Relaxed structures from a DFT study of interstitial N at the Σ7 (321)[-111] symmetric tilt grain boundary in CsCl-type RuAl

They can include metastable forms and reference structures, such as a clean host or a free molecule. Learned potentials proposed many of the starting structures, and made any amorphous part.

A periodic cell (Al90NRu90), relaxed in r2SCAN with the first 24 atoms held:
181
Lattice="8.6113 -6.4441 0 6.889 6.4441 0 0 0 24.3946" pbc="T T T"
Ru 3.424 -1.049 1.202
Ru 8.591 -1.049 1.202
Ru 13.757 -1.049 1.202
Al 6.037 -1.088 1.291
Al 11.203 -1.088 1.291
Al 7.759 5.356 1.291
Al 5.936 -0.895 22.916
Al 11.103 -0.895 22.916
Al 7.659 5.549 22.916
Ru 3.324 -0.909 22.984
Ru 8.491 -0.909 22.984
Ru 13.658 -0.909 22.984
Al 4.276 -3.051 24.081
Al 9.443 -3.051 24.081
Al 5.999 3.393 24.081
Ru 6.864 -3.088 24.207
Ru 12.03 -3.088 24.207
Ru 8.586 3.356 24.207
Al 7.646 -5.486 24.324
Al 4.201 0.958 24.324
Al 9.368 0.958 24.324
Ru 1.652 1.001 24.379
Ru 6.818 1.001 24.379
Ru 11.985 1.001 24.379
Ru 8.751 -5.124 2.071
Ru 5.311 1.323 2.075
Ru 10.475 1.324 2.07
Al 2.758 1.315 2.177
Al 7.927 1.319 2.18
Al 13.092 1.319 2.177
Ru 5.088 -2.871 2.703
Ru 10.255 -2.873 2.701
Ru 6.809 3.571 2.709
Al 7.676 -2.84 2.758
Al 4.232 3.603 2.76
Al 9.398 3.603 2.764
Ru 1.73 -0.535 3.62
Al 4.327 -0.534 3.634
Ru 6.897 -0.529 3.616
Al 9.491 -0.53 3.627
Ru 12.063 -0.53 3.614
Al 14.658 -0.532 3.628
Al 9.535 -4.66 4.474
Ru 6.944 -4.645 4.454
Ru 3.501 1.791 4.45
Al 6.094 1.785 4.495
Ru 8.664 1.796 4.462
Al 11.255 1.786 4.48
Al 11.17 -2.374 5.141
Ru 3.439 -2.366 5.175
Al 6.005 -2.37 5.155
Ru 8.604 -2.363 5.17
Ru 5.162 4.081 5.172
Al 7.729 4.069 5.168
Al 2.603 -0.065 6.012
Ru 5.19 -0.063 6.012
Al 7.766 -0.054 6.01
Ru 10.35 -0.06 6.003
Al 12.933 -0.055 5.999
Ru 6.907 6.387 6.003
Al 7.812 -4.18 6.845
Ru 10.377 -4.191 6.828
Al 4.356 2.252 6.83
Ru 12.1 2.256 6.839
Ru 6.918 2.254 6.878
Al 9.527 2.256 6.857
Ru 12.053 -1.916 7.542
Al 4.294 -1.898 7.558
Ru 6.889 -1.91 7.566
Al 9.462 -1.9 7.552
Ru 8.607 4.535 7.583
Al 6.021 4.56 7.55
Al 0.887 0.411 8.375
Ru 3.494 0.424 8.393
Al 6.057 0.38 8.412
Ru 8.636 0.407 8.398
Al 11.199 0.405 8.372
Ru 13.811 0.424 8.379
Al 6.143 -3.713 9.24
Al 11.26 -3.713 9.212
Ru 8.695 -3.706 9.283
Ru 5.226 2.735 9.319
Al 7.883 2.712 9.262
Ru 10.444 2.723 9.286
Al 12.768 -1.34 9.793
Al 2.538 -1.457 9.898
Al 7.669 -1.441 9.897
Ru 5.126 -1.491 9.968
Ru 10.276 -1.476 9.966
Ru 6.899 4.967 9.963
Al 7.814 -5.504 10.714
Al 4.356 0.86 10.716
Al 9.519 0.934 10.721
Ru 1.803 0.942 10.774
Ru 6.956 0.964 10.825
Ru 12.128 0.968 10.789
N 5.308 3.954 10.918
Al 9.497 -3.37 11.986
Ru 6.907 -3.343 12.049
Ru 3.439 3.07 12.045
Al 11.233 3.075 12.028
Al 6.089 -0.956 12.125
Al 11.218 -0.923 12.125
Ru 13.761 -0.93 12.114
Ru 8.646 3.115 12.055
Al 7.823 5.536 12.139
Ru 3.474 -0.987 12.174
Ru 8.64 -0.971 12.157
Al 6.153 3.075 12.442
Ru 1.793 1.042 13.414
Ru 12.121 1.029 13.418
Al 7.804 -5.397 13.485
Al 4.351 1.031 13.498
Ru 6.966 0.962 13.453
Al 9.517 1.044 13.5
Ru 5.061 -1.362 14.286
Ru 10.229 -1.363 14.286
Ru 6.796 5.096 14.278
Al 7.62 -1.367 14.383
Al 2.442 -1.339 14.39
Al 12.801 -1.335 14.36
Ru 8.696 -3.601 14.926
Ru 5.231 2.836 14.931
Ru 10.419 2.849 14.927
Al 6.116 -3.624 14.973
Al 11.277 -3.618 14.979
Al 7.832 2.816 14.981
Al 0.861 0.521 15.837
Ru 3.448 0.522 15.831
Al 6.019 0.509 15.845
Ru 8.62 0.514 15.836
Al 11.192 0.516 15.83
Ru 13.786 0.522 15.826
Al 4.252 -1.785 16.691
Ru 6.842 -1.803 16.67
Al 9.423 -1.791 16.69
Ru 12.015 -1.796 16.654
Ru 8.562 4.644 16.67
Al 5.979 4.655 16.678
Al 7.771 -4.075 17.371
Ru 10.337 -4.079 17.388
Al 4.32 2.372 17.382
Ru 6.891 2.363 17.386
Al 9.492 2.372 17.371
Ru 12.058 2.366 17.385
Ru 8.592 -6.379 18.216
Al 2.565 0.067 18.215
Ru 5.148 0.066 18.222
Al 7.732 0.065 18.218
Ru 10.317 0.067 18.217
Al 12.901 0.068 18.211
Ru 3.395 -2.238 19.056
Al 5.966 -2.243 19.059
Ru 8.563 -2.239 19.055
Al 11.136 -2.241 19.051
Ru 5.12 4.209 19.052
Al 7.688 4.201 19.059
Ru 6.883 -4.518 19.776
Al 9.471 -4.53 19.769
Ru 3.437 1.926 19.779
Al 6.026 1.917 19.77
Ru 8.605 1.925 19.778
Al 11.194 1.916 19.768
Ru 1.684 -0.388 20.598
Al 4.275 -0.372 20.601
Ru 6.851 -0.386 20.599
Al 9.443 -0.371 20.598
Ru 12.018 -0.388 20.595
Al 14.61 -0.37 20.599
Ru 5.062 -2.7 21.477
Al 7.63 -2.71 21.456
Ru 10.228 -2.698 21.474
Al 4.186 3.735 21.453
Ru 6.784 3.745 21.476
Al 9.353 3.734 21.455
Al 2.629 1.486 22.099
Al 7.797 1.486 22.099
Al 12.964 1.484 22.098
Ru 8.638 -4.947 22.178
Ru 5.194 1.497 22.179
Ru 10.362 1.496 22.178

A periodic cell (Al90NRu90), relaxed in r2SCAN with the first 24 atoms held:
181
Lattice="8.6113 -6.4441 0 6.889 6.4441 0 0 0 24.3946" pbc="T T T"
Ru 3.424 -1.049 1.202
Ru 8.591 -1.049 1.202
Ru 13.757 -1.049 1.202
Al 6.037 -1.088 1.291
Al 11.203 -1.088 1.291
Al 7.759 5.356 1.291
Al 5.936 -0.895 22.916
Al 11.103 -0.895 22.916
Al 7.659 5.549 22.916
Ru 3.324 -0.909 22.984
Ru 8.491 -0.909 22.984
Ru 13.658 -0.909 22.984
Al 4.276 -3.051 24.081
Al 9.443 -3.051 24.081
Al 5.999 3.393 24.081
Ru 6.864 -3.088 24.207
Ru 12.03 -3.088 24.207
Ru 8.586 3.356 24.207
Al 7.646 -5.486 24.324
Al 4.201 0.958 24.324
Al 9.368 0.958 24.324
Ru 1.652 1.001 24.379
Ru 6.818 1.001 24.379
Ru 11.985 1.001 24.379
Ru 8.758 -5.142 2.073
Ru 5.315 1.3 2.072
Ru 10.482 1.301 2.073
Al 2.764 1.299 2.176
Al 7.932 1.297 2.179
Al 13.098 1.298 2.181
Ru 5.105 -2.893 2.696
Ru 10.271 -2.892 2.695
Ru 6.827 3.55 2.694
Al 4.247 3.585 2.749
Al 9.414 3.584 2.748
Al 7.692 -2.86 2.751
Ru 1.745 -0.56 3.611
Al 4.34 -0.564 3.624
Ru 6.913 -0.561 3.615
Al 9.507 -0.564 3.626
Ru 12.079 -0.559 3.618
Al 14.673 -0.562 3.624
Ru 3.523 1.763 4.443
Ru 8.694 1.762 4.448
Ru 6.969 -4.679 4.452
Al 9.558 -4.69 4.473
Al 6.114 1.754 4.473
Al 11.283 1.753 4.477
Al 11.198 -2.409 5.147
Al 7.751 4.035 5.142
Ru 3.464 -2.403 5.165
Al 6.031 -2.41 5.152
Ru 8.631 -2.401 5.17
Ru 5.187 4.045 5.164
Al 2.627 -0.1 5.985
Ru 5.215 -0.104 5.996
Al 7.797 -0.102 5.999
Ru 10.382 -0.102 6.004
Al 12.966 -0.098 6.004
Ru 6.935 6.345 5.998
Al 7.836 -4.238 6.843
Ru 10.406 -4.234 6.829
Al 4.389 2.211 6.818
Ru 6.964 2.207 6.826
Al 9.561 2.208 6.839
Ru 12.131 2.205 6.838
Al 6.055 4.502 7.548
Ru 8.642 4.487 7.546
Ru 6.927 -1.961 7.562
Ru 12.087 -1.954 7.558
Al 4.336 -1.947 7.551
Al 9.501 -1.945 7.562
Al 6.081 0.337 8.373
Al 11.252 0.341 8.392
Al 0.92 0.357 8.372
Ru 3.5 0.357 8.353
Ru 8.676 0.356 8.379
Ru 13.841 0.359 8.392
Al 6.168 -3.768 9.241
Al 11.326 -3.761 9.224
Ru 5.27 2.67 9.212
Al 7.884 2.689 9.221
Ru 10.458 2.67 9.248
Ru 8.733 -3.776 9.257
Al 2.571 -1.501 9.856
Al 7.745 -1.528 9.9
Al 12.903 -1.518 9.892
Ru 6.904 4.963 9.945
Ru 5.179 -1.537 9.96
Ru 10.342 -1.53 9.982
Al 4.421 0.826 10.642
Al 7.862 -5.548 10.731
Ru 7.046 0.842 10.717
Al 9.604 0.87 10.704
Ru 1.856 0.896 10.772
Ru 12.192 0.887 10.786
Al 6.205 3.098 11.566
Al 11.271 3.059 11.84
Al 9.537 -3.346 11.851
Ru 3.547 3.051 11.874
Ru 8.692 3.081 11.939
Ru 6.939 -3.331 11.999
Ru 3.473 -1.025 12.146
Al 11.3 -0.997 12.132
Al 6.095 -0.939 12.132
Al 7.84 5.468 12.132
Ru 8.65 -0.954 12.198
Ru 13.872 -0.973 12.183
N 5.22 2.375 13.008
Ru 1.699 1.073 13.385
Ru 6.854 1.11 13.406
Ru 12.055 1.056 13.392
Al 7.706 -5.333 13.49
Al 4.16 0.931 13.545
Al 9.444 1.105 13.484
Ru 5.024 -1.334 14.287
Ru 10.19 -1.296 14.295
Ru 6.727 5.183 14.316
Al 2.407 -1.27 14.388
Al 7.554 -1.285 14.378
Al 12.734 -1.232 14.401
Ru 8.657 -3.532 14.905
Ru 10.392 2.9 14.905
Al 6.078 -3.589 14.971
Al 11.191 -3.589 15.031
Ru 5.202 2.92 14.95
Al 7.819 2.893 14.983
Al 5.978 0.541 15.848
Al 0.824 0.583 15.846
Ru 8.561 0.574 15.802
Al 11.147 0.565 15.84
Ru 13.753 0.578 15.839
Ru 3.412 0.574 15.862
Al 4.226 -1.753 16.695
Ru 6.814 -1.763 16.664
Ru 12.005 -1.774 16.663
Al 9.395 -1.747 16.694
Al 5.962 4.717 16.721
Ru 8.541 4.69 16.669
Al 7.745 -4.025 17.374
Ru 10.304 -4.044 17.409
Al 4.288 2.403 17.425
Ru 6.863 2.401 17.374
Al 9.469 2.408 17.359
Ru 12.033 2.399 17.385
Ru 8.567 -6.335 18.229
Al 2.537 0.095 18.239
Ru 5.122 0.093 18.225
Al 7.707 0.098 18.21
Ru 10.288 0.098 18.212
Al 12.872 0.095 18.22
Ru 3.373 -2.216 19.058
Al 5.946 -2.216 19.056
Ru 8.543 -2.206 19.058
Al 11.117 -2.21 19.056
Ru 5.102 4.237 19.073
Al 7.667 4.231 19.058
Ru 6.86 -4.493 19.779
Al 9.448 -4.502 19.784
Al 6.008 1.938 19.767
Al 11.173 1.936 19.769
Ru 3.414 1.951 19.796
Ru 8.584 1.951 19.773
Ru 1.669 -0.368 20.607
Al 4.262 -0.351 20.602
Ru 6.838 -0.367 20.598
Ru 12.003 -0.366 20.601
Al 9.431 -0.346 20.599
Al 14.597 -0.347 20.605
Ru 5.048 -2.684 21.473
Al 7.617 -2.698 21.455
Ru 10.215 -2.681 21.476
Al 4.173 3.747 21.46
Al 9.339 3.744 21.455
Ru 6.771 3.757 21.477
Al 2.621 1.501 22.11
Al 7.792 1.497 22.099
Al 12.955 1.499 22.102
Ru 8.63 -4.935 22.184
Ru 5.189 1.506 22.182
Ru 10.355 1.509 22.182

A slab (Al90NRu90, net moment 6.2 μB), relaxed in r2SCAN with the first 24 atoms held:
181
Lattice="8.6113 -6.4441 0 6.889 6.4441 0 0 0 36.19" pbc="T T F"
Al 6.046 -1.102 15.931
Al 11.212 -1.102 15.931
Al 7.768 5.342 15.931
Ru 3.434 -1.059 16.024
Ru 8.601 -1.059 16.024
Ru 13.768 -1.059 16.024
Ru 1.659 0.991 17.229
Ru 6.826 0.991 17.229
Ru 11.992 0.991 17.229
Al 7.652 -5.491 17.29
Al 4.207 0.953 17.29
Al 9.374 0.953 17.29
Ru 6.867 -3.093 17.421
Ru 12.033 -3.093 17.421
Ru 8.589 3.351 17.421
Al 4.282 -3.061 17.555
Al 9.449 -3.061 17.555
Al 6.005 3.383 17.555
Ru 3.332 -0.911 18.633
Ru 8.499 -0.911 18.633
Ru 13.665 -0.911 18.633
Al 5.945 -0.894 18.704
Al 11.111 -0.894 18.704
Al 7.667 5.55 18.704
Al 7.628 -5.663 6.505
Al 4.184 0.781 6.505
Al 9.351 0.781 6.505
Ru 1.622 0.767 6.578
Ru 6.789 0.767 6.578
Ru 11.956 0.767 6.578
Ru 5.245 -1.434 7.224
Ru 10.412 -1.434 7.224
Ru 6.967 5.01 7.224
Al 2.676 -1.514 7.281
Al 7.843 -1.514 7.281
Al 13.01 -1.514 7.281
Ru 8.777 -3.811 7.875
Ru 5.333 2.633 7.875
Ru 10.5 2.633 7.875
Al 6.172 -3.741 7.994
Al 11.339 -3.741 7.993
Al 7.894 2.703 7.994
Ru 3.468 0.366 8.843
Ru 8.634 0.366 8.843
Ru 13.801 0.366 8.843
Al 0.883 0.329 8.906
Al 6.049 0.329 8.906
Al 11.216 0.329 8.906
Ru 6.951 -1.952 9.628
Ru 12.118 -1.952 9.628
Al 4.359 -1.943 9.614
Al 9.526 -1.943 9.614
Al 6.081 4.501 9.614
Ru 8.673 4.492 9.628
Al 7.851 -4.228 10.344
Al 4.407 2.216 10.344
Al 9.573 2.216 10.344
Ru 10.42 -4.228 10.375
Ru 6.976 2.216 10.375
Ru 12.142 2.216 10.375
Al 2.618 -0.106 11.22
Ru 5.198 -0.101 11.215
Al 7.785 -0.106 11.22
Ru 10.365 -0.101 11.215
Al 12.951 -0.106 11.221
Ru 6.92 6.343 11.215
Ru 3.466 -2.401 12.016
Al 6.037 -2.399 12.049
Ru 8.633 -2.401 12.016
Al 11.204 -2.399 12.049
Ru 5.188 4.043 12.016
Al 7.759 4.045 12.049
Al 9.552 -4.682 12.733
Al 6.107 1.762 12.733
Al 11.274 1.762 12.733
Ru 6.961 -4.679 12.75
Ru 3.516 1.765 12.75
Ru 8.683 1.765 12.75
Ru 1.737 -0.558 13.602
Al 4.332 -0.571 13.589
Ru 6.904 -0.558 13.602
Al 9.499 -0.571 13.589
Ru 12.071 -0.558 13.602
Al 14.665 -0.571 13.589
Al 7.701 -2.862 14.444
Al 4.257 3.582 14.444
Al 9.423 3.582 14.444
Ru 5.108 -2.897 14.514
Ru 10.275 -2.897 14.514
Ru 6.831 3.547 14.514
Al 2.777 1.297 15.032
Al 7.944 1.297 15.032
Al 13.111 1.297 15.032
Ru 8.77 -5.15 15.141
Ru 5.326 1.294 15.142
Ru 10.492 1.294 15.141
Ru 8.64 -4.948 19.432
Ru 5.195 1.496 19.433
Ru 10.361 1.495 19.433
Al 2.627 1.493 19.51
Al 7.794 1.493 19.511
Al 12.96 1.493 19.509
Ru 5.069 -2.689 20.149
Ru 10.236 -2.688 20.149
Ru 6.793 3.755 20.15
Al 7.639 -2.707 20.172
Al 4.194 3.737 20.172
Al 9.361 3.737 20.171
Ru 1.688 -0.38 21.029
Al 4.283 -0.359 21.027
Ru 6.854 -0.379 21.028
Al 9.449 -0.358 21.03
Ru 12.021 -0.379 21.028
Al 14.614 -0.36 21.024
Ru 6.864 -4.51 21.832
Al 9.451 -4.518 21.837
Ru 3.421 1.935 21.834
Al 6.008 1.925 21.842
Ru 8.589 1.936 21.835
Al 11.174 1.924 21.841
Ru 3.396 -2.215 22.575
Al 5.969 -2.22 22.577
Ru 8.564 -2.215 22.576
Al 11.138 -2.22 22.581
Ru 5.119 4.228 22.575
Al 7.694 4.222 22.585
Ru 8.575 -6.36 23.42
Al 2.553 0.08 23.417
Ru 5.131 0.086 23.428
Al 7.721 0.083 23.416
Ru 10.301 0.086 23.433
Al 12.885 0.078 23.418
Al 7.729 -4.053 24.209
Ru 10.308 -4.065 24.213
Al 4.285 2.392 24.215
Ru 6.865 2.383 24.219
Al 9.453 2.396 24.216
Ru 12.03 2.379 24.218
Al 4.261 -1.761 24.976
Ru 6.843 -1.769 24.974
Al 9.423 -1.775 24.976
Ru 12.008 -1.766 24.987
Al 5.982 4.681 24.973
Ru 8.573 4.686 24.992
Al 0.847 0.536 25.805
Ru 3.421 0.543 25.821
Al 6.04 0.542 25.816
Ru 8.605 0.541 25.807
Ru 13.758 0.545 25.808
Al 11.196 0.553 25.848
Al 6.008 -3.613 26.607
Ru 8.593 -3.633 26.595
Al 11.167 -3.607 26.593
Ru 5.149 2.842 26.597
Al 7.739 2.847 26.591
Ru 10.324 2.856 26.594
Al 7.707 -1.354 27.311
Al 12.875 -1.311 27.323
Ru 6.845 5.152 27.349
Al 2.532 -1.311 27.367
Ru 5.136 -1.309 27.355
Ru 10.308 -1.319 27.358
Al 4.512 0.982 28.093
Al 7.737 -5.444 28.23
Al 9.585 1.022 28.166
Ru 1.666 1.04 28.319
Ru 7.046 0.969 28.293
Ru 12.115 1.004 28.334
Al 9.375 -3.069 28.914
Al 6.033 3.242 28.944
Al 4.258 -3.107 28.984
Ru 6.838 -3.12 28.989
Ru 8.594 3.293 28.966
Ru 3.403 3.157 29.054
Ru 13.608 -0.978 29.647
Ru 8.465 -0.804 29.638
N 3.18 1.297 29.571
Al 5.894 -0.873 29.691
Al 11.036 -0.892 29.695
Ru 3.333 -0.65 29.686
Al 7.594 5.463 29.68

A slab (Al90NRu90, net moment 7.2 μB), relaxed in r2SCAN with the first 24 atoms held:
181
Lattice="8.6113 -6.4441 0 6.889 6.4441 0 0 0 36.19" pbc="T T F"
Al 6.046 -1.102 15.931
Al 11.212 -1.102 15.931
Al 7.768 5.342 15.931
Ru 3.434 -1.059 16.024
Ru 8.601 -1.059 16.024
Ru 13.768 -1.059 16.024
Ru 1.659 0.991 17.229
Ru 6.826 0.991 17.229
Ru 11.992 0.991 17.229
Al 7.652 -5.491 17.29
Al 4.207 0.953 17.29
Al 9.374 0.953 17.29
Ru 6.867 -3.093 17.421
Ru 12.033 -3.093 17.421
Ru 8.589 3.351 17.421
Al 4.282 -3.061 17.555
Al 9.449 -3.061 17.555
Al 6.005 3.383 17.555
Ru 3.332 -0.911 18.633
Ru 8.499 -0.911 18.633
Ru 13.665 -0.911 18.633
Al 5.945 -0.894 18.704
Al 11.111 -0.894 18.704
Al 7.667 5.55 18.704
N 10.657 -0.317 5.726
Al 9.261 0.89 6.425
Al 7.636 -5.662 6.476
Ru 11.959 0.725 6.526
Al 4.153 0.778 6.493
Ru 1.608 0.76 6.58
Ru 6.754 0.803 6.59
Ru 10.381 -1.469 7.176
Ru 5.232 -1.435 7.23
Ru 6.99 5.018 7.225
Al 2.684 -1.511 7.292
Al 7.79 -1.507 7.307
Al 13.067 -1.537 7.306
Ru 8.801 -3.791 7.869
Ru 5.346 2.611 7.875
Ru 10.511 2.64 7.868
Al 11.357 -3.766 7.982
Al 6.184 -3.727 8.013
Al 7.903 2.71 8.008
Ru 8.666 0.345 8.799
Ru 13.806 0.366 8.821
Al 0.892 0.334 8.913
Al 6.07 0.311 8.914
Al 11.23 0.342 8.897
Ru 3.481 0.361 8.853
Ru 6.951 -1.959 9.649
Al 4.36 -1.95 9.622
Ru 12.103 -1.942 9.59
Al 6.09 4.492 9.616
Ru 8.68 4.492 9.635
Al 9.506 -1.952 9.669
Al 7.856 -4.24 10.343
Al 4.406 2.223 10.341
Al 9.576 2.208 10.33
Ru 10.424 -4.233 10.378
Ru 6.978 2.207 10.377
Ru 12.148 2.213 10.383
Al 2.621 -0.107 11.224
Ru 5.205 -0.102 11.219
Al 7.8 -0.103 11.21
Ru 10.371 -0.098 11.212
Al 12.952 -0.109 11.212
Ru 6.924 6.336 11.217
Ru 3.466 -2.405 12.019
Ru 8.63 -2.408 12.034
Al 11.208 -2.399 12.041
Ru 5.189 4.037 12.014
Al 7.759 4.042 12.049
Al 6.033 -2.403 12.061
Al 9.556 -4.69 12.733
Ru 3.52 1.763 12.749
Al 6.112 1.759 12.735
Ru 8.688 1.766 12.75
Al 11.277 1.758 12.735
Ru 6.966 -4.683 12.753
Ru 1.74 -0.562 13.603
Al 4.334 -0.574 13.591
Ru 6.909 -0.559 13.601
Al 9.503 -0.571 13.588
Ru 12.073 -0.561 13.601
Al 14.667 -0.574 13.588
Al 4.256 3.581 14.442
Al 9.424 3.58 14.448
Ru 5.109 -2.899 14.518
Al 7.699 -2.867 14.456
Ru 10.275 -2.899 14.515
Ru 6.829 3.547 14.514
Al 2.778 1.296 15.03
Al 7.945 1.296 15.03
Al 13.111 1.292 15.031
Ru 8.772 -5.153 15.142
Ru 5.327 1.293 15.142
Ru 10.493 1.291 15.142
Ru 8.64 -4.949 19.433
Ru 5.195 1.495 19.434
Ru 10.362 1.495 19.434
Al 2.627 1.491 19.51
Al 7.794 1.492 19.509
Al 12.96 1.492 19.509
Ru 5.068 -2.69 20.148
Ru 10.235 -2.69 20.148
Ru 6.791 3.754 20.148
Al 7.638 -2.707 20.17
Al 4.194 3.737 20.17
Al 9.36 3.737 20.17
Ru 1.688 -0.379 21.029
Al 4.283 -0.359 21.029
Ru 6.855 -0.379 21.029
Al 9.449 -0.359 21.029
Ru 12.022 -0.379 21.029
Al 14.617 -0.359 21.029
Ru 6.865 -4.51 21.832
Al 9.451 -4.52 21.842
Ru 3.421 1.934 21.833
Al 6.007 1.924 21.842
Ru 8.588 1.934 21.832
Al 11.174 1.924 21.842
Ru 3.393 -2.215 22.573
Al 5.965 -2.224 22.574
Ru 8.56 -2.215 22.574
Al 11.132 -2.224 22.574
Ru 5.115 4.229 22.573
Al 7.687 4.22 22.574
Ru 8.581 -6.359 23.431
Al 2.557 0.083 23.42
Ru 5.136 0.085 23.431
Al 7.723 0.083 23.42
Ru 10.303 0.085 23.431
Al 12.89 0.083 23.42
Al 7.729 -4.051 24.211
Ru 10.307 -4.065 24.221
Al 4.285 2.393 24.211
Ru 6.863 2.379 24.221
Al 9.451 2.393 24.211
Ru 12.03 2.38 24.221
Al 4.249 -1.766 24.972
Ru 6.831 -1.765 24.973
Al 9.416 -1.766 24.972
Ru 11.997 -1.765 24.973
Al 5.971 4.678 24.972
Ru 8.553 4.679 24.973
Al 0.865 0.547 25.844
Ru 3.437 0.548 25.815
Al 6.032 0.547 25.844
Ru 8.603 0.548 25.814
Al 11.198 0.547 25.844
Ru 13.77 0.548 25.815
Al 6.013 -3.605 26.61
Ru 8.601 -3.61 26.594
Al 11.18 -3.605 26.61
Ru 5.156 2.834 26.594
Al 7.735 2.839 26.61
Ru 10.323 2.834 26.594
Al 2.517 -1.329 27.286
Al 7.684 -1.329 27.286
Al 12.851 -1.329 27.286
Ru 5.104 -1.296 27.357
Ru 10.271 -1.296 27.356
Ru 6.826 5.148 27.357
Al 7.805 -5.405 28.2
Al 4.36 1.039 28.201
Al 9.527 1.039 28.2
Ru 1.802 0.967 28.323
Ru 6.969 0.967 28.323
Ru 12.135 0.967 28.323
Al 4.337 -3.182 28.936
Al 9.503 -3.182 28.936
Al 6.059 3.262 28.936
Ru 6.903 -3.088 28.988
Ru 12.07 -3.088 28.988
Ru 8.625 3.356 28.988
Ru 3.262 -0.9 29.62
Ru 8.429 -0.9 29.62
Ru 13.595 -0.9 29.62
Al 5.822 -0.876 29.695
Al 10.989 -0.876 29.695
Al 7.544 5.568 29.695
